Relaxed structures: Fm-3m Pt(110) on Pm-3m LaAlO3(110)

2 cells of Pt(110) on 1 of LaAlO3(110), with [001] along [001]; the film is strained by −4.1% and −4.1% in the plane and +8.1% along its normal. The learned potential PET-MAD placed the film on the substrate, for up to three pairs of terminations. DFT then relaxed up to 6 Å on each side of the interface, with the rest of the substrate held and the rest of the film rigid, and the same atoms of each slab alone.

The interface (Al7La7O21Pt18), relaxed in r2SCAN+rVV10:
53
Lattice="3.7748 0 0 0 5.3384 0 0 0 44.8" pbc="T T F"
O 1.888 4.324 6.596
O 0.001 2.528 7.497
La 0.001 5.275 7.561
Al 1.889 2.824 7.67
O 1.889 1.278 8.805
O 1.887 3.895 9.122
O 0 0.019 10.28
Al 1.888 0.003 10.28
La 3.773 2.647 10.306
O 1.888 1.38 11.574
O 1.89 4.064 11.688
La 0 0 12.956
O 0 2.669 12.956
Al 1.887 2.669 12.956
O 1.887 1.335 14.291
O 1.887 4.004 14.291
O 0 0 15.625
Al 1.887 0 15.625
La 0 2.669 15.625
O 1.887 1.335 16.96
O 1.887 4.004 16.96
La 0 0 18.295
O 0 2.669 18.295
Al 1.887 2.669 18.295
O 1.887 4.062 19.57
O 1.887 1.382 19.694
O 0 0.017 20.983
La 0.001 2.663 20.954
Al 1.887 5.321 20.979
O 1.888 3.867 22.146
O 1.888 1.21 22.466
O 0 2.567 23.612
Al 1.888 2.721 23.574
La 0 0.046 23.715
O 1.888 4.239 24.581
Pt 1.893 1.595 26.365
Pt 1.893 4.261 26.559
Pt 0.006 0.314 27.803
Pt 0.006 2.914 27.825
Pt 1.893 1.627 29.345
Pt 1.893 4.299 29.265
Pt 0.006 0.296 30.815
Pt 0.006 2.971 30.814
Pt 1.893 1.631 32.316
Pt 1.893 4.301 32.316
Pt 0.004 0.296 33.82
Pt 0.004 2.966 33.82
Pt 1.891 1.63 35.342
Pt 1.891 4.299 35.342
Pt 0.006 0.293 36.881
Pt 0.006 2.962 36.881
Pt 1.894 1.625 38.25
Pt 1.894 4.295 38.25

The strained slab of Fm-3m Pt(110) alone (Pt18), relaxed in r2SCAN+rVV10:
18
Lattice="3.7748 0 0 0 5.3384 0 0 0 25.6" pbc="T T F"
Pt 1.899 1.616 6.891
Pt 1.899 4.285 6.891
Pt 0.011 0.282 8.26
Pt 0.011 2.951 8.26
Pt 1.898 1.618 9.797
Pt 1.898 4.287 9.797
Pt 0.011 0.284 11.297
Pt 0.011 2.953 11.297
Pt 1.898 1.619 12.801
Pt 1.898 4.289 12.801
Pt 0.009 0.284 14.305
Pt 0.009 2.954 14.305
Pt 1.896 1.618 15.826
Pt 1.896 4.287 15.826
Pt 0.012 0.281 17.366
Pt 0.012 2.95 17.366
Pt 1.899 1.613 18.734
Pt 1.899 4.283 18.734
